Relaxed point defects in ZrTiB4 (P6/mmm)

Each is one defect in a periodic cell, named by the atoms that it adds and removes. Nearby atoms may have rearranged, and its site needn't be the most stable one. Unless it was free, the lattice is the bulk crystal's, which may come from another functional.

Cu in place of one Zr atom (B72CuTi18Zr17), relaxed in r2SCAN:
108
Lattice="-9.2877 0 0 4.6438 -8.0434 0 0 0 13.5773" pbc="T T T"
Cu -9.287 0.001 0.492
B 0.002 -7.152 1.796
B -3.092 -7.148 1.832
B 3.096 -7.147 1.832
B -4.642 -6.253 1.832
B -1.548 -6.256 1.804
B 1.552 -6.256 1.804
B -4.642 -4.469 1.804
B -1.549 -4.466 1.796
B 1.553 -4.466 1.796
B -6.192 -3.575 1.796
B -3.091 -3.575 1.796
B 0.002 -3.572 1.804
B -6.191 -1.785 1.804
B -3.092 -1.785 1.804
B 0.002 -1.788 1.832
B -7.736 -0.894 1.832
B -4.642 -0.889 1.796
B -1.548 -0.894 1.832
Ti -4.642 -8.042 3.429
Ti -1.547 -8.042 3.386
Ti 1.552 -8.042 3.386
Ti -6.189 -5.362 3.386
Ti -3.094 -5.362 3.386
Ti 0.002 -5.361 3.39
Ti -7.738 -2.678 3.386
Ti -4.641 -2.68 3.39
Ti -1.545 -2.678 3.386
B -3.092 -7.147 4.981
B 0.002 -7.147 4.973
B 3.097 -7.147 4.981
B -4.641 -6.253 4.981
B -1.545 -6.254 4.978
B 1.55 -6.254 4.978
B -4.641 -4.467 4.978
B -1.545 -4.468 4.973
B 1.549 -4.468 4.973
B -6.188 -3.573 4.973
B -3.094 -3.573 4.973
B 0.002 -3.574 4.978
B -6.189 -1.786 4.978
B -3.094 -1.786 4.978
B 0.002 -1.788 4.981
B -7.736 -0.893 4.981
B -4.641 -0.893 4.973
B -1.547 -0.893 4.981
Zr -4.641 -8.042 6.787
Zr -1.543 -8.042 6.784
Zr 1.549 -8.042 6.784
Zr -6.19 -5.359 6.784
Zr -3.092 -5.359 6.784
Zr 0.003 -5.361 6.783
Zr -7.736 -2.682 6.784
Zr -4.641 -2.68 6.783
Zr -1.546 -2.681 6.784
B -3.092 -7.147 8.592
B 0.003 -7.147 8.595
B 3.097 -7.148 8.592
B -4.641 -6.253 8.592
B -1.545 -6.255 8.591
B 1.55 -6.255 8.591
B -4.641 -4.467 8.591
B -1.544 -4.468 8.595
B 1.549 -4.468 8.595
B -6.188 -3.573 8.595
B -3.094 -3.573 8.595
B 0.002 -3.573 8.591
B -6.189 -1.786 8.591
B -3.093 -1.786 8.591
B 0.003 -1.787 8.592
B -7.736 -0.893 8.592
B -4.641 -0.893 8.595
B -1.547 -0.893 8.592
Ti -4.641 -8.042 10.154
Ti -1.547 -8.042 10.183
Ti 1.552 -8.042 10.183
Ti -6.189 -5.362 10.183
Ti -3.094 -5.362 10.183
Ti 0.002 -5.361 10.177
Ti -7.738 -2.678 10.183
Ti -4.641 -2.68 10.177
Ti -1.545 -2.678 10.183
B -3.11 -7.158 11.757
B 0.002 -7.151 11.77
B 3.115 -7.158 11.757
B -4.642 -6.274 11.757
B -1.553 -6.259 11.758
B 1.557 -6.259 11.758
B -4.642 -4.476 11.758
B -1.548 -4.466 11.77
B 1.553 -4.466 11.77
B -6.192 -3.575 11.77
B -3.091 -3.575 11.77
B 0.002 -3.565 11.758
B -6.197 -1.782 11.758
B -3.086 -1.782 11.758
B 0.002 -1.767 11.757
B -7.754 -0.883 11.757
B -4.642 -0.889 11.77
B -1.529 -0.883 11.757
Zr -1.591 -8.042 13.568
Zr 1.595 -8.042 13.568
Zr -6.167 -5.4 13.568
Zr -3.116 -5.4 13.568
Zr 0.002 -5.361 13.568
Zr -4.642 -2.68 13.568
Zr -7.76 -2.641 13.568
Zr -1.524 -2.641 13.568

Cu in place of one Ti atom (B72CuTi17Zr18), relaxed in r2SCAN:
108
Lattice="-9.2877 0 0 4.6438 -8.0434 0 0 0 13.5773" pbc="T T T"
Zr -3.097 -5.364 0.005
Zr 3.096 -5.364 0.004
Zr -1.547 -2.679 0.003
Zr 1.546 -2.68 0.004
Zr -6.194 0 0.005
Zr -3.094 0 0.003
B 3.096 -7.152 1.802
B -3.088 -7.145 1.791
B 0.002 -7.149 1.809
B -4.645 -6.252 1.797
B -1.547 -6.255 1.806
B 1.551 -6.257 1.805
B -4.643 -4.47 1.806
B -1.546 -4.467 1.809
B 1.549 -4.468 1.809
B -6.191 -3.574 1.81
B -3.095 -3.574 1.809
B 0.001 -3.571 1.805
B -6.193 -1.786 1.806
B -3.093 -1.786 1.804
B -0.002 -1.786 1.802
B -7.737 -0.896 1.796
B -4.642 -0.893 1.809
B -1.547 -0.893 1.804
Cu -4.469 -7.948 3.396
Ti -3.096 -5.364 3.395
Ti 0.003 -5.36 3.395
Ti 3.102 -5.373 3.395
Ti -4.641 -2.68 3.395
Ti -1.54 -2.667 3.395
Ti 1.542 -2.671 3.395
Ti -6.193 0 3.395
Ti -3.08 0 3.395
B 3.096 -7.151 4.988
B -3.088 -7.145 5
B 0.002 -7.149 4.981
B -4.645 -6.252 4.994
B -1.547 -6.255 4.985
B 1.551 -6.257 4.986
B -4.643 -4.47 4.985
B -1.546 -4.467 4.981
B 1.549 -4.468 4.981
B -6.191 -3.574 4.98
B -3.095 -3.573 4.981
B 0.001 -3.571 4.986
B -6.193 -1.786 4.985
B -3.093 -1.786 4.986
B -0.002 -1.787 4.988
B -7.737 -0.896 4.994
B -4.642 -0.894 4.981
B -1.547 -0.893 4.986
Zr -3.097 -5.364 6.786
Zr 0 -5.362 6.797
Zr 3.096 -5.364 6.787
Zr -4.644 -2.681 6.797
Zr -1.547 -2.679 6.787
Zr 1.546 -2.68 6.787
Zr -6.194 0 6.786
Zr -3.094 0 6.787
Zr 0 0 6.805
B -3.096 -7.15 8.601
B 0 -7.15 8.598
B 3.096 -7.15 8.601
B -4.644 -6.256 8.601
B -1.548 -6.256 8.599
B 1.548 -6.256 8.599
B -4.644 -4.469 8.599
B -1.548 -4.468 8.598
B 1.548 -4.468 8.598
B -6.192 -3.575 8.598
B -3.096 -3.575 8.598
B 0 -3.574 8.599
B -6.192 -1.787 8.599
B -3.095 -1.787 8.599
B 0 -1.787 8.601
B -7.74 -0.893 8.601
B -4.644 -0.894 8.598
B -1.548 -0.894 8.602
Ti -3.094 -5.359 10.184
Ti 0 -5.362 10.184
Ti 3.094 -5.359 10.184
Ti -4.644 -2.681 10.184
Ti -1.55 -2.685 10.184
Ti 1.55 -2.684 10.184
Ti -6.188 0 10.184
Ti -3.1 0 10.184
Ti 0 0 10.184
B -3.096 -7.15 11.766
B 0 -7.15 11.769
B 3.096 -7.15 11.766
B -4.644 -6.256 11.766
B -1.549 -6.256 11.769
B 1.548 -6.256 11.768
B -4.644 -4.469 11.768
B -1.548 -4.469 11.769
B 1.548 -4.468 11.769
B -6.192 -3.575 11.769
B -3.096 -3.575 11.769
B 0 -3.574 11.768
B -6.192 -1.787 11.768
B -3.095 -1.787 11.768
B 0 -1.787 11.766
B -7.74 -0.893 11.766
B -4.644 -0.894 11.769
B -1.548 -0.894 11.766
Zr 0 -5.362 13.571
Zr -4.644 -2.681 13.571
Zr 0 0 13.562

Cu in place of one B atom (B71CuTi18Zr18), relaxed in r2SCAN:
108
Lattice="-9.2877 0 0 4.6438 -8.0434 0 0 0 13.5773" pbc="T T T"
B -2.972 -7.219 1.815
B 2.976 -7.219 1.814
B 0.002 -7.144 1.811
Cu -4.642 -6.255 1.821
B -1.524 -6.263 1.811
B 1.528 -6.263 1.811
B -1.547 -4.468 1.807
B 1.552 -4.468 1.807
B -4.642 -4.326 1.815
B -6.193 -3.55 1.811
B -3.09 -3.55 1.811
B 0.002 -3.574 1.809
B -6.193 -1.788 1.811
B -3.09 -1.788 1.811
B 0.002 -1.784 1.807
B -7.719 -0.907 1.811
B -4.642 -0.892 1.807
B -1.564 -0.907 1.811
Ti 0.002 -5.361 3.399
Ti -3.045 -5.333 3.429
Ti 3.05 -5.333 3.429
Ti -7.738 -2.68 3.399
Ti -4.641 -2.668 3.401
Ti -1.545 -2.68 3.399
Ti 0.002 -0.054 3.429
Ti -6.18 -0.004 3.401
Ti -3.103 -0.004 3.401
B -3.092 -7.149 4.981
B 0.002 -7.147 4.992
B 3.097 -7.149 4.981
B -4.641 -6.255 4.961
B -1.542 -6.257 4.989
B 1.547 -6.257 4.989
B -4.642 -4.466 4.981
B -1.543 -4.466 4.99
B 1.547 -4.466 4.99
B -6.189 -3.569 4.989
B -3.094 -3.569 4.989
B 0.002 -3.574 4.994
B -6.19 -1.787 4.992
B -3.093 -1.787 4.992
B 0.002 -1.789 4.99
B -7.733 -0.894 4.989
B -4.642 -0.892 4.988
B -1.55 -0.894 4.989
Zr -4.642 -8.04 6.79
Zr -6.188 -5.362 6.79
Zr -3.095 -5.362 6.789
Zr 0.002 -5.359 6.793
Zr -7.739 -2.681 6.793
Zr -4.642 -2.678 6.794
Zr -1.544 -2.681 6.793
Zr -6.188 0.001 6.794
Zr -3.095 0.001 6.794
B -3.094 -7.148 8.598
B 0.002 -7.148 8.598
B 3.099 -7.148 8.598
B -4.642 -6.255 8.597
B -1.546 -6.254 8.598
B 1.551 -6.254 8.598
B -4.642 -4.468 8.598
B -1.546 -4.467 8.598
B 1.55 -4.467 8.598
B -6.19 -3.574 8.598
B -3.093 -3.574 8.598
B 0.002 -3.574 8.598
B -6.19 -1.786 8.598
B -3.093 -1.786 8.598
B 0.002 -1.786 8.598
B -7.738 -0.892 8.598
B -4.642 -0.892 8.599
B -1.545 -0.892 8.598
Ti -4.642 -8.04 10.184
Ti -6.187 -5.362 10.184
Ti -3.096 -5.362 10.184
Ti 0.002 -5.359 10.18
Ti -7.739 -2.681 10.181
Ti -4.642 -2.678 10.18
Ti -1.544 -2.681 10.18
Ti -6.188 0 10.18
Ti -3.095 0.001 10.18
B -3.092 -7.15 11.768
B 0.002 -7.148 11.758
B 3.096 -7.15 11.768
B -4.642 -6.255 11.778
B -1.543 -6.256 11.761
B 1.548 -6.256 11.761
B -4.642 -4.465 11.768
B -1.544 -4.466 11.761
B 1.549 -4.466 11.761
B -6.189 -3.57 11.761
B -3.094 -3.57 11.761
B 0.002 -3.574 11.759
B -6.19 -1.787 11.758
B -3.093 -1.787 11.758
B 0.002 -1.788 11.761
B -7.735 -0.894 11.761
B -4.642 -0.892 11.761
B -1.549 -0.894 11.761
Zr -3.067 -5.346 13.544
Zr 3.072 -5.346 13.544
Zr 0.002 -0.029 13.544
Zr 0.002 -5.361 13.573
Zr -7.737 -2.68 13.572
Zr -4.642 -2.673 13.568
Zr -1.546 -2.68 13.573
Zr -6.184 -0.002 13.568
Zr -3.099 -0.002 13.568
